Relaxed surfaces of Ge3Sb6Ir4Te3 (R-3)

Miller indices refer to the conventional cell with roughly a = 12.9 Å, c = 15.8 Å. A slab's termination, or an adsorbate's site, needn't be the most stable one. Unless it was free, the lattice is the bulk crystal's, which may come from another functional.

A (10-11) slab (12 Ge, 16 Ir, 24 Sb and 12 Te atoms), relaxed in r2SCAN with the first 32 atoms held:
64
Lattice="9.1837 0 0 0.0237 9.1837 0 0 0 31.4023" pbc="T T F"
Sb 6.126 7.791 11.736
Sb 3.176 1.488 11.788
Sb 6.099 1.458 11.762
Sb 3.204 7.82 11.762
Sb 0.085 3.176 13.203
Te 5.95 4.653 13.155
Sb 0.067 6.099 13.173
Ge 3.204 4.65 13.458
Ir 6.887 2.349 14.088
Ir 2.435 2.429 14.137
Ir 2.397 6.881 14.058
Ir 6.959 6.911 14.118
Sb 1.496 0.081 14.887
Sb 7.828 0.055 14.898
Ge 4.658 1.751 14.903
Te 4.657 7.847 15.059
Te 7.859 3.356 16.344
Ge 7.562 6.102 16.348
Ge 1.764 3.2 16.361
Te 1.467 5.946 16.364
Te 4.668 1.455 17.649
Sb 7.806 0.037 17.821
Sb 1.474 0.063 17.81
Ge 4.668 7.55 17.805
Ir 2.367 2.391 18.59
Ir 6.891 6.873 18.571
Ir 2.439 6.953 18.62
Ir 6.929 2.421 18.65
Ge 6.122 4.652 19.25
Sb 0.075 3.203 19.535
Sb 0.057 6.126 19.506
Te 3.376 4.649 19.553
Te 7.835 3.2 7.059
Te 1.513 6.024 7.055
Ge 7.749 6.065 7.137
Ge 1.267 3.463 7.585
Te 4.67 1.331 8.325
Sb 1.413 0.011 8.75
Ge 4.699 7.674 8.85
Sb 7.973 9.157 9.036
Ir 2.37 2.343 9.402
Ir 6.927 2.341 9.45
Ir 6.909 6.813 9.352
Ir 2.474 6.896 9.414
Ge 6.13 4.589 9.924
Te 3.414 4.593 10.337
Sb 0.076 6.063 10.29
Sb 0.039 3.165 10.362
Sb 3.184 1.479 20.925
Sb 6.108 1.469 20.897
Sb 3.234 7.805 20.935
Sb 6.13 7.801 20.885
Te 5.962 4.696 22.376
Sb 0.111 6.153 22.441
Sb 0.104 3.267 22.506
Ge 3.223 4.682 22.743
Ir 6.875 2.33 23.15
Ir 2.507 2.39 23.186
Ir 2.485 6.983 23.184
Ir 6.926 7.049 23.156
Sb 7.912 0.12 23.835
Ge 4.682 1.627 23.803
Sb 1.501 0.121 23.896
Te 4.705 7.869 24.292

A (10-11) slab (12 Ge, 16 Ir, 24 Sb and 12 Te atoms), relaxed in r2SCAN:
64
Lattice="9.1837 0 0 0.0237 9.1837 0 0 0 32.7081" pbc="T T F"
Te 7.698 3.406 7.122
Ge 7.398 5.951 7.171
Te 4.637 1.384 8.398
Sb 1.465 9.18 8.739
Ge 4.657 7.771 8.938
Sb 7.895 0.011 9.045
Ir 6.85 6.882 9.386
Ir 2.424 2.255 9.533
Ir 6.901 2.343 9.489
Ir 2.463 6.974 9.554
Ge 6.109 4.616 9.987
Sb 0.063 6.031 10.151
Sb 0.073 3.152 10.25
Te 3.388 4.608 10.299
Sb 3.196 1.502 11.82
Sb 6.091 1.501 11.789
Sb 3.211 7.832 11.814
Sb 6.143 7.83 11.776
Sb 0.074 3.184 13.135
Sb 0.064 6.098 13.079
Te 5.95 4.659 13.156
Ge 3.208 4.649 13.449
Ir 2.418 2.436 14.137
Ir 6.883 2.36 14.111
Ir 2.383 6.871 14.058
Ir 6.976 6.907 14.122
Sb 1.488 0.083 14.894
Sb 7.827 0.06 14.901
Ge 4.651 1.794 14.921
Te 4.661 7.831 15.066
Ge 7.618 6.11 16.346
Ge 1.708 3.192 16.362
Te 7.88 3.359 16.351
Te 1.446 5.943 16.357
Te 4.665 1.471 17.642
Sb 7.814 0.035 17.814
Sb 1.476 0.059 17.807
Ge 4.674 7.508 17.787
Ir 2.35 2.395 18.586
Ir 6.943 2.431 18.65
Ir 2.442 6.942 18.597
Ir 6.908 6.866 18.571
Ge 6.118 4.653 19.259
Sb 0.078 3.204 19.629
Te 3.376 4.643 19.552
Sb 0.069 6.118 19.573
Sb 3.183 1.472 20.932
Sb 6.115 1.469 20.894
Sb 3.235 7.801 20.919
Sb 6.13 7.8 20.888
Te 5.938 4.693 22.409
Sb 0.069 6.15 22.458
Sb 0.08 3.271 22.557
Ge 3.217 4.686 22.721
Ir 6.863 2.327 23.154
Ir 2.425 6.959 23.219
Ir 6.902 7.047 23.175
Ir 2.476 2.42 23.322
Sb 1.407 0.107 23.663
Ge 4.669 1.531 23.77
Sb 7.861 0.122 23.969
Te 4.689 7.918 24.31
Ge 1.928 3.351 25.537
Te 1.628 5.896 25.586

A (3-1-24) slab (24 Ge, 32 Ir, 48 Sb and 24 Te atoms), relaxed in r2SCAN:
128
Lattice="9.1837 0 0 0.0474 29.0189 0 0 0 28.4172" pbc="T T F"
Te 4.613 20.226 7.266
Ir 2.477 20.38 8.619
Ir 6.758 20.46 8.628
Sb 3.183 16.005 9.203
Sb 6.146 16.051 9.173
Te 7.765 1.605 9.28
Sb 0.084 11.306 9.266
Sb 9.207 20.784 9.453
Te 5.852 12.695 9.676
Ge 4.643 25.65 9.68
Sb 7.776 7.83 9.826
Ge 6.073 22.382 9.789
Sb 1.437 27.014 9.839
Ge 1.168 1.631 9.907
Sb 1.506 7.875 9.868
Sb 7.837 26.982 9.923
Te 4.649 28.491 9.91
Ir 6.906 10.285 10.021
Ir 2.449 24.714 10.017
Ir 6.812 24.672 9.99
Te 1.494 4.231 10.13
Ir 2.376 10.351 10.107
Te 3.335 22.254 10.075
Ge 7.736 4.333 10.24
Sb 9.221 23.602 10.23
Ge 3.269 12.556 10.269
Sb 0.054 13.931 10.319
Sb 6.084 18.701 10.326
Sb 3.195 18.679 10.366
Ge 4.645 9.695 10.481
Ir 2.307 0.024 11.231
Ir 6.874 0.044 11.293
Ir 2.401 14.535 11.274
Ir 6.939 14.546 11.294
Sb 0.082 19.974 12.187
Ge 4.656 5.148 12.302
Ge 1.609 10.228 12.332
Te 7.887 10.399 12.338
Sb 9.17 0.475 12.449
Ge 6.07 2.035 12.416
Sb 3.195 24.828 12.434
Sb 6.122 24.824 12.414
Te 4.649 15.144 12.495
Ir 6.87 4.323 12.578
Ir 2.422 4.383 12.644
Sb 1.457 6.834 12.577
Sb 7.804 6.815 12.558
Te 5.939 21.365 12.669
Te 3.362 1.883 12.831
Te 4.649 8.215 12.845
Sb 1.495 16.495 12.847
Sb 7.834 16.471 12.809
Ir 6.882 18.892 12.811
Ir 2.434 18.946 12.891
Ge 3.19 21.272 12.934
Sb 0.066 22.778 13.036
Sb 0.029 3.31 13.203
Te 1.425 12.861 13.175
Ge 7.508 13.032 13.167
Sb 6.104 27.537 13.238
Sb 3.186 27.541 13.273
Ge 4.659 18.055 13.427
Ir 2.335 8.749 14.123
Ir 6.924 8.766 14.164
Ir 2.378 23.197 14.253
Ir 6.967 23.213 14.294
Ge 4.643 13.908 14.99
Sb 6.117 4.421 15.144
Sb 3.198 4.426 15.179
Ge 1.794 18.931 15.25
Te 7.877 19.102 15.242
Sb 0.089 28.652 15.215
Sb 0.053 9.184 15.381
Ge 6.112 10.69 15.483
Ir 6.868 13.017 15.526
Te 5.893 1.061 15.586
Ir 2.421 13.07 15.606
Sb 1.469 15.492 15.609
Sb 7.807 15.467 15.57
Te 4.653 23.747 15.572
Te 3.363 10.598 15.748
Sb 7.845 25.129 15.84
Ir 2.432 27.64 15.839
Ir 6.881 27.579 15.774
Te 4.653 16.818 15.922
Sb 1.498 25.148 15.859
Ge 3.185 0.909 16.001
Sb 0.085 2.469 15.968
Sb 3.18 7.139 16.003
Sb 6.108 7.135 15.983
Te 1.415 21.564 16.079
Ge 7.693 21.735 16.085
Ge 4.647 26.814 16.115
Sb 0.037 11.989 16.231
Ir 2.381 2.9 17.124
Ir 2.363 17.417 17.123
Ir 6.901 17.428 17.143
Ir 6.948 2.92 17.186
Ge 4.657 22.268 17.936
Sb 3.219 13.262 18.091
Sb 6.107 13.284 18.051
Sb 0.065 18.032 18.099
Ge 6.033 19.406 18.149
Sb 0.082 8.361 18.187
Ge 1.566 27.63 18.177
Te 5.967 9.708 18.343
Ir 6.926 21.612 18.31
Te 7.808 27.732 18.288
Ir 6.853 7.249 18.401
Ir 2.49 7.29 18.427
Ir 2.396 21.678 18.396
Ge 8.086 1.312 18.511
Te 4.653 3.472 18.507
Sb 1.465 4.98 18.494
Sb 7.797 24.088 18.549
Sb 7.865 4.949 18.578
Ge 3.23 9.581 18.628
Sb 1.526 24.133 18.591
Ge 4.659 6.312 18.737
Te 3.45 19.268 18.741
Sb 0.095 11.179 18.964
Te 1.49 1.339 19.137
Sb 3.157 15.912 19.244
Sb 6.119 15.957 19.214
Sb 0.035 20.656 19.151
Ir 2.545 11.502 19.789
Ir 6.825 11.583 19.798
Te 4.689 11.736 21.151

A (11-20) slab (12 Ge, 16 Ir, 24 Sb and 12 Te atoms), relaxed in r2SCAN with the first 22 atoms held:
64
Lattice="9.1837 0 0 0.0474 13.0044 0 0 0 26.4312" pbc="T T F"
Te 4.621 5.154 11.524
Ir 2.319 6.481 11.529
Ir 6.881 6.545 11.55
Sb 0.028 7.723 11.624
Sb 0.043 11.783 11.561
Ir 2.374 12.962 11.635
Ir 6.888 0.021 11.656
Te 4.586 1.348 11.661
Sb 1.427 4.282 12.62
Sb 7.759 4.271 12.647
Te 5.926 10.747 12.569
Ge 3.181 10.959 12.786
Sb 0.062 9.735 13.645
Ge 7.491 1.023 13.806
Ge 4.597 3.078 13.815
Sb 3.153 7.54 13.837
Sb 6.075 7.501 13.839
Te 1.396 0.924 13.928
Ir 6.82 3.139 14.835
Ir 2.368 3.23 14.814
Ir 2.411 9.866 14.835
Ir 6.863 9.775 14.857
Sb 3.177 1.116 7.217
Sb 6.072 1.111 7.182
Sb 0.043 3.338 7.344
Te 1.57 7.451 7.313
Ge 7.964 7.74 7.477
Ge 4.664 9.545 7.716
Ir 6.921 3.229 8.447
Ir 2.291 3.292 8.464
Ir 2.478 9.643 8.454
Ir 6.838 9.608 8.5
Ge 4.613 3.413 9.247
Te 7.813 5.63 9.219
Ge 1.68 5.528 9.34
Sb 3.181 12.061 9.277
Sb 6.128 12.065 9.253
Sb 0.057 9.808 9.513
Ge 6.064 8.577 10.49
Sb 1.436 2.204 10.57
Sb 7.777 2.206 10.588
Te 3.325 8.772 10.705
Te 7.871 12.057 15.734
Sb 6.071 5.436 15.788
Sb 3.179 5.482 15.754
Ge 4.635 10 15.929
Ge 1.653 11.95 15.855
Sb 9.175 3.277 16.131
Ge 6.087 2.064 16.902
Te 3.319 2.206 17.068
Sb 7.771 8.749 17.095
Sb 1.48 8.821 17.115
Sb 0.039 5.569 17.828
Ir 6.901 0.014 17.852
Ir 2.401 6.489 17.938
Ir 2.258 12.99 17.851
Ir 6.833 6.453 17.968
Te 4.623 11.785 17.975
Sb 9.15 1.197 18.25
Te 4.622 7.866 18.231
Ge 3.439 4.46 18.659
Te 6.027 4.182 19.051
Sb 7.757 10.823 19.136
Sb 1.449 10.882 19.161

A (01-12) slab (12 Ge, 16 Ir, 24 Sb and 12 Te atoms), relaxed in r2SCAN with the first 22 atoms held:
64
Lattice="9.1837 0 0 0 12.9709 0 0 0 26.6268" pbc="T T F"
Ir 2.397 3.2 11.574
Ir 6.959 3.179 11.638
Ir 2.367 9.792 11.596
Ir 6.929 9.771 11.659
Te 1.467 0.907 12.541
Ge 7.562 1.029 12.64
Sb 6.122 7.482 12.616
Sb 3.2 7.484 12.655
Sb 0.075 9.697 12.838
Te 4.657 3.174 12.965
Ge 6.122 10.921 13.662
Sb 1.52 4.297 13.848
Sb 7.852 4.271 13.837
Te 3.376 10.704 13.874
Ge 4.668 1.02 14.694
Ir 2.439 0.022 14.846
Ir 6.891 0 14.755
Sb 0.109 7.675 14.849
Ir 6.911 6.464 14.889
Sb 0.057 11.781 14.886
Ge 4.682 5.465 15.041
Ir 2.459 6.485 14.98
Sb 1.53 10.877 7.329
Sb 7.785 10.872 7.278
Te 3.221 4.199 7.399
Ge 5.963 4.439 7.443
Sb 0.096 1.173 8.308
Ge 4.634 7.376 8.378
Sb 0.025 5.547 8.547
Ir 2.429 6.495 8.503
Ir 6.813 6.48 8.481
Ir 2.405 0.012 8.638
Ir 6.937 12.965 8.568
Ge 4.667 12.233 8.734
Te 5.948 2.301 9.338
Sb 1.474 8.764 9.331
Sb 7.81 8.765 9.295
Ge 3.184 2.162 9.497
Te 4.667 9.875 10.221
Sb 0.072 3.307 10.321
Ge 1.7 11.913 10.6
Sb 6.096 5.444 10.651
Sb 3.191 5.468 10.674
Te 7.908 12.047 10.71
Te 5.984 8.778 15.803
Sb 1.506 2.195 15.878
Sb 7.85 2.156 15.855
Ge 3.239 8.563 15.994
Te 4.709 3.397 16.88
Sb 0.124 9.79 16.92
Ge 1.755 5.479 17.118
Te 7.934 5.582 17.191
Sb 3.253 11.997 17.165
Sb 6.153 12.013 17.151
Ir 2.319 3.225 18.024
Ir 7.093 3.181 18.035
Ir 2.513 9.632 17.954
Ir 6.895 9.608 18.032
Ge 8.144 7.757 18.867
Sb 3.266 1.03 19.245
Sb 0.134 3.202 19.233
Te 1.624 7.429 19.184
Sb 6.195 1.032 19.254
Te 4.7 9.27 19.333

A (10-11) slab (24 Ge, 32 Ir, 48 Sb and 24 Te atoms), relaxed in r2SCAN:
128
Lattice="9.1837 0 0 0.0474 18.3673 0 0 0 32.7081" pbc="T T F"
Te 7.811 3.207 7.035
Te 1.496 6.028 7.05
Ge 7.728 6.071 7.105
Ge 1.234 3.457 7.579
Te 4.637 1.354 8.289
Te 4.666 10.572 8.475
Sb 1.469 18.318 8.692
Ge 4.68 7.642 8.828
Sb 7.883 9.225 8.829
Sb 7.883 18.291 8.841
Sb 1.405 9.232 8.912
Ge 4.671 16.938 8.963
Ir 6.893 6.834 9.32
Ir 2.342 2.317 9.366
Ir 6.906 2.325 9.42
Ir 2.449 6.917 9.399
Ir 6.877 11.507 9.546
Ir 6.83 16.083 9.543
Ir 2.447 11.451 9.573
Ir 2.476 16.165 9.569
Ge 6.118 4.593 9.885
Ge 6.124 13.798 9.947
Sb 0.067 12.359 10.232
Sb 0.062 15.235 10.158
Te 3.397 4.587 10.307
Sb 0.05 6.05 10.252
Sb 0.018 3.125 10.353
Te 3.394 13.796 10.351
Sb 6.078 1.491 11.739
Sb 6.149 7.794 11.721
Sb 3.177 1.518 11.766
Sb 3.211 7.796 11.765
Sb 3.228 10.667 11.849
Sb 6.124 10.664 11.801
Sb 3.223 17.029 11.824
Sb 6.154 17.003 11.81
Te 5.951 4.656 13.136
Sb 0.061 6.104 13.135
Sb 0.104 12.363 13.123
Sb 0.091 15.286 13.082
Sb 0.084 3.185 13.211
Te 5.975 13.84 13.175
Ge 3.234 13.836 13.444
Ge 3.223 4.648 13.482
Ir 2.432 2.433 14.126
Ir 6.885 2.351 14.08
Ir 2.387 6.87 14.05
Ir 6.962 6.908 14.114
Ir 6.918 11.541 14.113
Ir 2.447 11.617 14.147
Ir 2.405 16.06 14.072
Ir 7.001 16.091 14.14
Sb 1.495 0.082 14.892
Sb 7.831 0.058 14.9
Ge 4.658 1.755 14.89
Sb 7.852 9.239 14.9
Sb 1.515 9.266 14.891
Ge 4.681 10.988 14.938
Te 4.657 7.841 15.048
Te 4.683 17.016 15.08
Te 7.866 3.36 16.342
Ge 7.589 6.106 16.34
Ge 1.728 3.199 16.353
Te 1.445 5.949 16.358
Ge 1.761 12.38 16.368
Te 7.904 12.537 16.351
Te 1.483 15.126 16.366
Ge 7.622 15.286 16.355
Te 4.667 1.47 17.628
Te 4.693 10.644 17.661
Sb 7.808 0.036 17.816
Sb 1.471 0.06 17.809
Ge 4.668 7.498 17.77
Sb 1.497 9.246 17.808
Sb 7.835 9.219 17.817
Ge 4.692 16.73 17.818
Ir 2.349 2.395 18.568
Ir 6.944 2.425 18.636
Ir 2.431 6.944 18.595
Ir 6.902 6.868 18.561
Ir 2.388 11.578 18.595
Ir 2.465 16.134 18.628
Ir 6.917 16.052 18.582
Ir 6.962 11.615 18.658
Ge 6.127 13.837 19.226
Ge 6.116 4.649 19.264
Te 3.374 4.645 19.533
Sb 0.082 15.301 19.497
Sb 0.075 3.2 19.626
Sb 0.062 6.123 19.585
Sb 0.105 12.382 19.573
Te 3.399 13.83 19.572
Sb 3.196 1.483 20.898
Sb 6.127 1.456 20.884
Sb 3.226 7.822 20.907
Sb 6.122 7.819 20.859
Sb 6.138 10.689 20.944
Sb 6.173 16.967 20.943
Sb 3.201 10.691 20.988
Sb 3.272 16.995 20.969
Te 5.956 4.69 22.358
Te 5.953 13.899 22.401
Sb 0.148 15.361 22.355
Sb 0.104 3.25 22.55
Sb 0.098 6.127 22.476
Sb 0.116 12.436 22.456
Ge 3.226 4.687 22.761
Ge 3.232 13.892 22.823
Ir 6.874 2.321 23.139
Ir 6.903 7.034 23.135
Ir 2.519 2.403 23.165
Ir 2.472 6.979 23.162
Ir 6.9 11.568 23.309
Ir 2.444 16.16 23.288
Ir 7.007 16.169 23.342
Ir 2.456 11.651 23.388
Ge 4.679 1.547 23.745
Sb 7.944 9.254 23.796
Sb 1.466 0.194 23.867
Sb 1.466 9.261 23.879
Ge 4.67 10.844 23.88
Sb 7.88 0.168 24.016
Te 4.684 7.913 24.233
Te 4.712 17.132 24.419
Ge 8.115 15.028 25.129
Ge 1.622 12.415 25.603
Te 7.854 12.457 25.658
Te 1.539 15.278 25.673
